Relaxed structures from a DFT study of Ir on Pd's site in free-standing monolayer PdSe2 (pentagonal)

They can include metastable forms and reference structures, such as a clean host or a free molecule. Learned potentials proposed many of the starting structures, and made any amorphous part.

A slab (IrPd23Se48, charge +1), relaxed in rev-vdW-DF2:
72
Lattice="17.0348 11.7633 0 -17.0348 11.7633 0 0 0 18" pbc="T T F"
Se 2.892 4.395 8.141
Se -1.309 1.409 8.179
Se -2.917 4.348 8.201
Se -6.916 7.279 8.229
Se -1.259 7.297 8.153
Se 4.464 7.313 8.189
Se 10.126 7.3 8.238
Se -8.518 10.226 8.213
Se -2.856 10.237 8.172
Se 2.845 10.247 8.205
Se -6.897 13.175 8.174
Se -1.23 13.175 8.191
Se -8.519 16.119 8.185
Se -2.853 16.117 8.216
Se 8.502 10.232 8.253
Se 14.158 10.223 8.264
Se -12.587 13.116 8.261
Se 4.452 13.179 8.272
Se 10.115 13.165 8.279
Se 2.833 16.115 8.302
Se 8.489 16.095 8.268
Se 4.448 19.038 8.326
Se -1.237 19.059 8.281
Se -14.186 10.267 8.511
Pd 5.08 3.638 8.935
Pd -0.673 3.658 8.919
Pd 2.221 6.596 8.918
Pd -0.628 9.528 8.931
Pd -9.136 6.582 9.026
Pd -3.469 6.593 8.977
Pd 7.897 6.59 8.983
Pd -6.289 9.528 8.961
Pd 5.06 9.536 9.003
Pd 10.724 9.528 9.04
Ir -14.82 12.469 9.001
Pd -9.107 12.471 8.987
Pd -3.459 12.473 8.956
Pd 2.215 12.469 9.002
Pd 7.888 12.466 9.047
Pd 13.536 12.467 9.014
Pd -6.295 15.41 8.962
Pd -0.631 15.402 9
Pd 10.719 15.41 9.042
Pd -3.467 18.349 9.019
Pd -11.933 9.517 9.083
Pd 5.058 15.41 9.073
Pd 2.208 18.342 9.084
Pd -0.651 21.3 9.065
Se 1.581 2.909 9.49
Se -0.018 0.058 9.738
Se -0.019 5.9 9.676
Se 5.666 5.879 9.72
Se -4.06 8.843 9.735
Se 1.597 8.823 9.702
Se -5.685 11.773 9.723
Se -0.023 11.759 9.733
Se -9.729 14.715 9.737
Se -4.073 14.706 9.75
Se -4.087 2.949 9.789
Se -5.689 5.896 9.774
Se -9.688 8.827 9.801
Se 7.282 8.821 9.786
Se -11.296 11.767 9.822
Se 5.66 11.763 9.812
Se 11.326 11.763 9.828
Se 1.585 14.691 9.799
Se 7.286 14.701 9.832
Se -5.697 17.638 9.764
Se -0.035 17.626 9.813
Se 5.689 17.641 9.85
Se -4.086 20.583 9.816
Se 1.537 20.544 9.859

A slab (IrPd23Se48, net moment 1 μB), relaxed in rev-vdW-DF2:
72
Lattice="17.0348 11.7633 0 -17.0348 11.7633 0 0 0 18" pbc="T T F"
Se -1.289 1.407 8.182
Se -2.889 4.351 8.208
Se 2.869 4.376 8.188
Se -6.916 7.285 8.234
Se -1.25 7.294 8.196
Se 4.456 7.304 8.222
Se 10.123 7.292 8.231
Se -8.522 10.226 8.232
Se -2.855 10.231 8.21
Se 2.836 10.237 8.227
Se 8.502 10.233 8.244
Se 14.172 10.233 8.233
Se -6.902 13.174 8.206
Se -1.235 13.169 8.211
Se -8.525 16.114 8.223
Se -2.852 16.112 8.224
Se 8.497 16.106 8.248
Se -1.244 19.05 8.242
Se -12.604 13.147 8.27
Se 4.445 13.175 8.256
Se 10.114 13.168 8.254
Se 2.833 16.114 8.262
Se 4.44 19.056 8.292
Se -14.193 10.265 8.377
Pd -0.652 3.649 8.936
Pd 5.07 3.647 8.985
Pd -9.138 6.585 9.018
Pd -3.468 6.59 8.992
Pd 2.221 6.593 8.964
Pd 7.897 6.59 8.999
Pd -6.295 9.528 8.992
Pd -0.627 9.528 8.973
Pd 5.056 9.535 9.012
Pd 10.727 9.528 9.015
Ir -14.82 12.469 8.999
Pd -9.117 12.468 9.004
Pd -3.46 12.469 8.985
Pd 2.214 12.469 9.006
Pd 7.889 12.469 9.025
Pd 13.546 12.471 9
Pd -6.298 15.41 8.99
Pd -0.627 15.404 8.995
Pd 5.056 15.411 9.037
Pd 10.724 15.411 9.019
Pd -3.468 18.348 9.004
Pd 2.208 18.346 9.04
Pd -0.641 21.291 9.015
Pd -11.954 9.526 9.065
Se 1.588 2.909 9.622
Se -0.001 0.028 9.728
Se -0.011 5.881 9.713
Se 1.596 8.823 9.746
Se -4.083 2.948 9.775
Se -5.689 5.889 9.778
Se 5.673 5.888 9.759
Se -9.718 8.826 9.799
Se -4.068 8.832 9.764
Se 7.281 8.825 9.782
Se -11.318 11.768 9.818
Se -5.686 11.771 9.755
Se -0.017 11.763 9.755
Se 5.664 11.769 9.799
Se 11.333 11.764 9.801
Se -9.744 14.706 9.768
Se -4.073 14.706 9.764
Se 1.593 14.702 9.783
Se 7.283 14.707 9.802
Se -5.694 17.647 9.773
Se -0.027 17.636 9.783
Se 5.677 17.645 9.813
Se -4.08 20.588 9.779
Se 1.56 20.564 9.812

A slab (IrPd23Se48, charge -1), relaxed in rev-vdW-DF2:
72
Lattice="17.0348 11.7633 0 -17.0348 11.7633 0 0 0 18" pbc="T T F"
Se -1.271 1.405 8.161
Se -2.876 4.362 8.176
Se 2.842 4.357 8.217
Se -6.92 7.293 8.243
Se -1.235 7.289 8.222
Se 4.452 7.299 8.233
Se 10.124 7.285 8.231
Se -2.853 10.226 8.239
Se 2.826 10.232 8.24
Se 8.505 10.235 8.234
Se 14.194 10.241 8.202
Se -6.911 13.175 8.237
Se -1.237 13.166 8.236
Se 4.438 13.175 8.246
Se 10.114 13.169 8.235
Se -2.848 16.108 8.247
Se 8.501 16.113 8.227
Se -1.243 19.036 8.235
Se -8.532 10.22 8.268
Se -14.187 10.274 8.289
Se -12.631 13.173 8.305
Se -8.535 16.105 8.264
Se 2.83 16.118 8.252
Se 4.421 19.079 8.281
Pd -0.637 3.638 8.927
Pd 5.055 3.656 9.027
Pd -9.141 6.586 9.017
Pd -3.465 6.59 8.991
Pd 2.224 6.589 8.988
Pd 7.898 6.591 9.01
Pd -6.298 9.528 9.019
Pd -0.626 9.526 9.002
Pd 5.052 9.535 9.008
Pd 10.732 9.529 8.996
Ir -14.821 12.469 9.003
Pd -9.127 12.462 9.03
Pd -3.461 12.465 9.009
Pd 2.214 12.469 9.012
Pd 7.89 12.473 9.008
Pd 13.557 12.476 8.972
Pd -6.302 15.41 9.02
Pd -0.623 15.403 9.014
Pd 5.054 15.413 9.016
Pd 10.728 15.41 8.993
Pd -3.468 18.347 9.005
Pd 2.203 18.35 9.034
Pd -0.626 21.282 8.982
Pd -11.971 9.536 9.075
Se 1.577 2.9 9.718
Se -4.07 2.954 9.736
Se 0.003 5.856 9.729
Se -17.012 11.767 9.699
Se -4.068 20.599 9.747
Se -5.684 5.881 9.769
Se 5.674 5.9 9.78
Se -9.731 8.815 9.827
Se -4.071 8.824 9.786
Se 1.596 8.82 9.771
Se 7.278 8.829 9.771
Se -11.334 11.77 9.839
Se -5.686 11.769 9.779
Se -0.011 11.762 9.776
Se 5.667 11.773 9.784
Se 11.344 11.765 9.774
Se -9.766 14.695 9.803
Se -4.076 14.703 9.784
Se 1.602 14.706 9.784
Se 7.282 14.713 9.776
Se -0.025 17.641 9.789
Se -5.693 17.653 9.786
Se 5.665 17.651 9.788
Se 1.585 20.585 9.798
